Relaxed point defects in GeAs2O7 (P-1)

Each is one defect in a periodic cell, named by the atoms that it adds and removes. Nearby atoms may have rearranged, and its site needn't be the most stable one. Unless it was free, the lattice is the bulk crystal's, which may come from another functional.

One O vacancy (As16Ge8O55), relaxed in r2SCAN:
79
Lattice="7.9378 6.791 -0.007 -2.0918 6.5864 7.9124 -2.8261 6.1662 23.7422" pbc="T T T"
O 1.109 1.413 0.515
O 3.036 3.131 0.969
O 6.746 7.216 1.38
As 3.85 4.301 1.956
O 2.88 4.598 3.308
Ge 1.556 3.526 3.875
O 0.621 4.811 4.773
O 5.361 9.601 5.525
As 6.975 8.957 5.665
As 0.263 4.926 6.447
O 3.908 6.156 6.504
O 1.807 7.722 6.77
O -0.37 3.43 6.93
O 1.606 5.164 7.427
Ge -2.087 6.569 7.898
Ge 2.72 6.566 7.925
O 3.839 7.968 8.434
O 5.771 9.681 8.883
O -1.188 5.452 9.107
O 1.527 7.018 9.364
As 5.168 8.134 9.433
As 0.324 8.167 9.444
As -1.421 4.033 9.958
O 3.268 10.318 10.258
O 4.809 8.338 11.066
O -0.024 8.44 11.086
O 5.572 10.989 11.326
Ge 4.137 9.893 11.871
O 2.635 8.828 12.373
O 3.416 11.442 12.685
O 0.133 9.508 13.39
O 4.985 9.456 13.462
As 1.691 8.939 13.744
As 3.052 11.625 14.317
O -1.306 5.946 14.402
O 1.43 7.526 14.589
O 4.489 14.311 14.74
O 2.39 10.08 14.84
O 4.336 11.737 15.376
Ge 5.439 13.193 15.82
O -1.318 7.763 16.312
O 0.599 9.469 16.794
O -1.535 5.244 17.016
O 1.548 12.028 17.028
As -0.021 7.927 17.342
O 4.293 13.577 17.288
As 1.325 10.612 17.89
O 2.861 10.037 18.219
O -1.966 10.067 18.191
O -0.373 8.1 18.974
O 0.352 10.76 19.241
Ge -1.087 9.657 19.781
O -2.542 8.563 20.322
O -1.804 11.217 20.582
O 3.013 11.191 20.583
O -0.224 9.238 21.374
As 4.449 15.495 21.682
As -2.167 11.409 22.208
As 2.669 11.398 22.206
O 1.459 12.555 22.274
O 4.212 14.086 22.544
O -2.768 9.862 22.771
O -0.854 11.584 23.231
Ge 0.28 12.992 23.681
O 1.41 14.392 24.173
O 3.344 16.069 24.693
O 1.254 11.858 24.825
O -0.875 13.393 25.125
As 2.707 14.525 25.222
As -3.924 10.443 25.804
O -2.415 9.779 26.195
O 2.381 14.682 26.86
O 3.067 17.364 27.155
Ge 1.655 16.206 27.742
O 0.18 15.11 28.25
As -0.766 15.274 29.613
O -3.709 12.318 30.261
O -0.064 16.455 30.689
O 1.877 18.142 31.153
